Relaxed structures: P63mc AlN(10-10) on Fm-3m CaSe(100)

6 cells of AlN(10-10) on 5 of CaSe(100), with [1-210] along [001]; the film is strained by −0.8% and −4.6% in the plane and +1.7% along its normal. The learned potential PET-MAD placed the film on the substrate, for up to three pairs of terminations. DFT then relaxed up to 6 Å on each side of the interface, with the rest of the substrate held and the rest of the film rigid, and the same atoms of each slab alone.

The interface (84 Al, 35 Ca, 84 N and 35 Se atoms), relaxed in r2SCAN+rVV10:
238
Lattice="4.1864 4.1864 0 -12.5591 8.3727 0 0 0 51.2" pbc="T T F"
Se -2.093 2.092 6.734
Se 2.093 2.092 6.734
Se -6.279 6.279 6.734
Se -2.093 6.279 6.734
Se -6.279 10.465 6.734
Ca 0.001 -0.001 6.846
Ca -4.186 4.185 6.846
Ca 0.001 4.185 6.846
Ca -8.372 8.372 6.846
Ca -4.186 8.372 6.846
Ca -2.093 2.093 9.699
Ca 2.094 2.093 9.699
Se -4.188 4.186 9.741
Se -0.002 4.186 9.741
Se 4.185 4.186 9.741
Ca -6.279 6.279 9.699
Ca -2.093 6.279 9.699
Se -8.374 8.372 9.741
Se -4.188 8.372 9.741
Ca -6.279 10.466 9.699
Ca 0 0 12.678
Se -2.093 2.093 12.678
Se 2.093 2.093 12.678
Ca -4.186 4.186 12.678
Ca 0 4.186 12.678
Se -6.279 6.279 12.678
Se -2.093 6.279 12.678
Ca -8.373 8.373 12.678
Ca -4.186 8.373 12.678
Se -6.279 10.466 12.678
Se 0 0 15.638
Ca -2.093 2.093 15.638
Ca 2.093 2.093 15.638
Se -4.186 4.186 15.638
Se 0 4.186 15.638
Ca -6.279 6.279 15.638
Ca -2.093 6.279 15.638
Se -8.373 8.373 15.638
Se -4.186 8.373 15.638
Ca -6.279 10.466 15.638
Ca 0 0 18.599
Se -2.093 2.093 18.599
Se 2.093 2.093 18.599
Ca -4.186 4.186 18.599
Ca 0 4.186 18.599
Se -6.279 6.279 18.599
Se -2.093 6.279 18.599
Ca -8.373 8.373 18.599
Ca -4.186 8.373 18.599
Se -6.279 10.466 18.599
Ca -2.027 2.025 21.541
Se -4.174 4.172 21.535
Se -0.032 4.217 21.533
Ca -6.314 6.312 21.548
Ca -2.098 6.283 21.502
Se -4.151 8.336 21.534
Ca -6.224 10.408 21.532
Ca 2.033 2.151 21.604
Se -8.438 8.436 21.557
Se -8.293 12.477 21.631
Ca -4.173 4.171 24.327
Se -1.942 1.94 24.351
Se -6.392 6.389 24.361
Ca -8.488 8.483 24.449
Se -6.092 10.273 24.547
Ca -0.077 4.26 24.61
Se 1.943 2.237 24.722
Se -2.076 6.259 24.662
Ca -4.096 8.279 24.703
Ca -8.157 12.338 24.712
N -0.174 4.336 27.065
N -3.73 7.893 27.07
Al -6.001 10.164 27.144
N -7.283 11.445 27.108
Al 1.105 3.058 27.189
Al -2.449 6.613 27.165
N -9.212 9.187 27.157
N -2.384 2.358 27.323
N -5.734 5.708 27.308
Al -1.147 1.122 27.413
Al -7.995 7.97 27.498
Al -4.52 4.494 27.59
Al -7.269 5.108 28.042
Al -5.133 7.244 28.04
Al -10.748 8.633 28.025
Al -8.658 10.724 28.024
N 0.485 1.593 28.093
N 2.568 3.677 28.094
Al -1.633 3.782 28.062
N -2.94 5.125 28.144
Al 0.379 5.794 28.064
N -8.63 6.414 28.096
N -0.963 7.101 28.146
N -6.439 8.606 28.095
Al 0.06 2.026 29.915
N -1.252 3.351 29.894
Al 2.135 4.101 29.916
N -6.871 4.729 29.886
N 0.81 5.414 29.895
Al -3.422 5.533 29.942
N -4.755 6.846 29.885
Al -9.036 6.887 29.915
Al -1.372 7.584 29.943
N -10.343 8.224 29.86
Al -6.912 9.011 29.914
N -8.249 10.318 29.86
N -0.575 0.55 30.843
Al -2.727 2.702 30.813
N -4.064 4.04 30.839
Al -0.635 4.796 30.848
Al -6.218 6.193 30.819
N -7.554 7.529 30.832
Al -4.133 8.294 30.841
Al -9.7 9.675 30.822
Al -7.618 11.779 30.818
N 1.532 2.629 30.855
N -1.962 6.123 30.882
N -5.459 9.621 30.864
Al -0.992 0.967 32.635
N -2.319 2.294 32.617
Al 1.101 3.06 32.635
N -0.226 4.387 32.617
Al -4.481 4.455 32.635
N -5.808 5.782 32.617
Al -2.387 6.549 32.635
Al -7.969 7.944 32.635
N -3.715 7.876 32.617
N -9.296 9.271 32.617
Al -5.876 10.037 32.635
N -7.203 11.364 32.617
N 0.472 1.596 33.587
N 2.565 3.689 33.587
Al -1.689 3.757 33.569
N -3.017 5.085 33.587
Al -7.271 5.153 33.569
Al 0.404 5.85 33.569
N -8.598 6.481 33.587
Al -5.178 7.246 33.569
N -0.923 7.178 33.587
Al -10.76 8.641 33.569
N -6.505 8.574 33.587
Al -8.667 10.734 33.569
N -1.272 3.34 35.348
N -6.854 4.736 35.348
N 0.821 5.434 35.348
N -4.761 6.829 35.348
N -10.343 8.225 35.348
N -8.25 10.318 35.348
Al 0.055 2.013 35.366
Al 2.148 4.107 35.366
Al -3.434 5.502 35.366
Al -9.016 6.898 35.366
Al -1.341 7.595 35.366
Al -6.922 8.991 35.366
N -0.575 0.55 36.318
N 1.519 2.643 36.318
Al -2.736 2.711 36.3
N -4.063 4.038 36.318
Al -0.643 4.804 36.3
N -1.97 6.132 36.318
Al -6.225 6.199 36.3
N -7.552 7.527 36.318
Al -4.131 8.292 36.3
N -5.459 9.62 36.318
Al -9.713 9.688 36.3
Al -7.62 11.781 36.3
Al -0.992 0.967 38.097
N -2.319 2.294 38.078
Al 1.101 3.06 38.097
N -0.226 4.387 38.078
Al -4.481 4.455 38.097
N -5.808 5.782 38.078
Al -2.387 6.549 38.097
Al -7.969 7.944 38.097
N -3.715 7.876 38.078
N -9.296 9.271 38.078
Al -5.876 10.037 38.097
N -7.203 11.364 38.078
N 0.472 1.596 39.048
N 2.565 3.689 39.048
Al -1.689 3.757 39.031
N -3.017 5.085 39.048
Al -7.271 5.153 39.031
Al 0.404 5.85 39.031
N -8.598 6.481 39.048
Al -5.178 7.246 39.031
N -0.923 7.178 39.048
Al -10.76 8.641 39.031
N -6.505 8.574 39.048
Al -8.667 10.734 39.031
Al 0.061 2.007 40.834
N -1.268 3.335 40.809
Al 2.154 4.1 40.834
N -6.85 4.731 40.809
N 0.825 5.428 40.809
Al -3.428 5.495 40.834
N -4.757 6.824 40.809
Al -9.01 6.891 40.834
Al -1.335 7.589 40.834
N -10.339 8.219 40.809
Al -6.917 8.984 40.834
N -8.246 10.312 40.809
Al -2.747 2.721 41.721
Al -0.654 4.814 41.721
Al -6.236 6.21 41.721
Al -4.143 8.303 41.721
Al -9.724 9.698 41.721
Al -7.631 11.791 41.721
N -0.576 0.551 41.778
N 1.517 2.644 41.778
N -4.065 4.039 41.778
N -1.972 6.133 41.778
N -7.554 7.528 41.778
N -5.461 9.621 41.778
N -2.302 2.274 43.541
N -0.209 4.367 43.541
N -5.79 5.763 43.541
N -3.697 7.856 43.541
N -9.279 9.251 43.541
N -7.186 11.344 43.541
Al -0.977 0.949 43.635
Al 1.117 3.042 43.635
Al -4.465 4.438 43.635
Al -2.372 6.531 43.635
Al -7.954 7.926 43.635
Al -5.861 10.019 43.635
Al -1.783 3.849 44.259
Al -7.364 5.244 44.259
Al 0.31 5.942 44.259
Al -5.271 7.337 44.259
Al -10.853 8.733 44.259
Al -8.76 10.826 44.259
N 0.479 1.585 44.486
N 2.572 3.678 44.486
N -3.01 5.074 44.486
N -8.592 6.469 44.486
N -0.917 7.167 44.486
N -6.499 8.562 44.486

The strained slab of P63mc AlN(10-10) alone (84 Al and 84 N atoms), relaxed in r2SCAN+rVV10:
168
Lattice="4.1864 4.1864 0 -12.5591 8.3727 0 0 0 30.72" pbc="T T F"
N -2.301 2.272 6.688
N -0.208 4.365 6.688
N -5.789 5.761 6.688
N -3.696 7.854 6.688
N -9.278 9.249 6.688
N -7.185 11.343 6.688
Al -1.075 1.047 6.926
Al 1.018 3.14 6.926
Al -4.564 4.536 6.926
Al -2.471 6.629 6.926
Al -8.053 8.024 6.926
Al -5.96 10.118 6.926
Al -1.663 3.728 7.542
Al -7.245 5.123 7.542
Al 0.43 5.821 7.542
Al -5.152 7.216 7.542
Al -10.733 8.612 7.542
Al -8.64 10.705 7.542
N 0.5 1.565 7.647
N 2.593 3.658 7.647
N -2.988 5.053 7.647
N -8.57 6.449 7.647
N -0.895 7.146 7.647
N -6.477 8.542 7.647
N -1.263 3.329 9.403
N -6.845 4.724 9.403
N 0.83 5.422 9.403
N -4.752 6.818 9.403
N -10.334 8.213 9.403
N -8.241 10.306 9.403
Al 0.056 2.009 9.463
Al 2.15 4.102 9.463
Al -3.432 5.498 9.463
Al -9.014 6.893 9.463
Al -1.339 7.591 9.463
Al -6.921 8.987 9.463
Al -2.719 2.691 10.35
Al -0.626 4.785 10.35
Al -6.207 6.18 10.35
Al -4.114 8.273 10.35
Al -9.696 9.668 10.35
Al -7.603 11.762 10.35
N -0.561 0.534 10.383
N 1.532 2.627 10.383
N -4.05 4.022 10.383
N -1.957 6.115 10.383
N -7.538 7.511 10.383
N -5.445 9.604 10.383
N -2.309 2.282 12.144
N -0.216 4.375 12.144
N -5.798 5.771 12.144
N -3.704 7.864 12.144
N -9.286 9.259 12.144
N -7.193 11.352 12.144
Al -0.982 0.955 12.162
Al 1.111 3.048 12.162
Al -4.47 4.444 12.162
Al -2.377 6.537 12.162
Al -7.959 7.932 12.162
Al -5.866 10.025 12.162
N 0.482 1.585 13.114
Al -1.679 3.745 13.096
N 2.575 3.678 13.114
Al -7.261 5.141 13.096
N -3.007 5.073 13.114
Al 0.414 5.838 13.096
N -8.588 6.469 13.114
Al -5.168 7.234 13.096
N -0.913 7.166 13.114
Al -10.75 8.629 13.096
N -6.495 8.562 13.114
Al -8.657 10.723 13.096
Al 0.065 2.002 14.893
N -1.262 3.329 14.875
Al 2.158 4.095 14.893
N -6.844 4.724 14.875
N 0.831 5.422 14.875
Al -3.424 5.49 14.893
N -4.751 6.817 14.875
Al -9.006 6.886 14.893
Al -1.331 7.583 14.893
N -10.333 8.213 14.875
Al -6.912 8.979 14.893
N -8.24 10.306 14.875
N -0.565 0.538 15.845
N 1.529 2.631 15.845
Al -2.726 2.699 15.827
N -4.053 4.027 15.845
Al -0.633 4.792 15.827
N -1.96 6.12 15.845
Al -6.214 6.187 15.827
N -7.542 7.515 15.845
Al -4.121 8.28 15.827
N -5.449 9.608 15.845
Al -9.703 9.676 15.827
Al -7.61 11.769 15.827
Al -0.982 0.955 17.624
N -2.309 2.282 17.606
Al 1.111 3.048 17.624
Al -4.47 4.444 17.624
N -0.216 4.375 17.606
N -5.798 5.771 17.606
Al -2.377 6.537 17.624
Al -7.959 7.932 17.624
N -3.704 7.864 17.606
N -9.286 9.259 17.606
Al -5.866 10.025 17.624
N -7.193 11.352 17.606
N 0.482 1.585 18.576
Al -1.679 3.745 18.558
N 2.575 3.678 18.576
Al -7.261 5.141 18.558
N -3.007 5.073 18.576
Al 0.414 5.838 18.558
N -8.588 6.469 18.576
Al -5.168 7.234 18.558
N -0.913 7.166 18.576
Al -10.75 8.629 18.558
N -6.495 8.562 18.576
Al -8.657 10.723 18.558
N -1.258 3.323 20.336
N -6.84 4.719 20.336
N 0.835 5.417 20.336
N -4.747 6.812 20.336
N -10.329 8.207 20.336
N -8.236 10.301 20.336
Al 0.071 1.995 20.361
Al 2.164 4.088 20.361
Al -3.418 5.484 20.361
Al -9 6.879 20.361
Al -1.325 7.577 20.361
Al -6.906 8.972 20.361
Al -2.737 2.709 21.248
Al -0.644 4.802 21.248
Al -6.226 6.198 21.248
Al -4.133 8.291 21.248
Al -9.714 9.686 21.248
Al -7.621 11.78 21.248
N -0.566 0.539 21.305
N 1.527 2.632 21.305
N -4.055 4.028 21.305
N -1.962 6.121 21.305
N -7.544 7.516 21.305
N -5.45 9.609 21.305
N -2.292 2.262 23.069
N -0.199 4.356 23.069
N -5.78 5.751 23.069
N -3.687 7.844 23.069
N -9.269 9.24 23.069
N -7.176 11.333 23.069
Al -0.967 0.937 23.163
Al 1.127 3.03 23.163
Al -4.455 4.426 23.163
Al -2.362 6.519 23.163
Al -7.944 7.914 23.163
Al -5.851 10.008 23.163
Al -1.773 3.837 23.786
Al -7.354 5.232 23.786
Al 0.321 5.93 23.786
Al -5.261 7.325 23.786
Al -10.843 8.721 23.786
Al -8.75 10.814 23.786
N 0.489 1.573 24.014
N 2.582 3.666 24.014
N -3 5.062 24.014
N -8.582 6.457 24.014
N -0.907 7.155 24.014
N -6.489 8.55 24.014
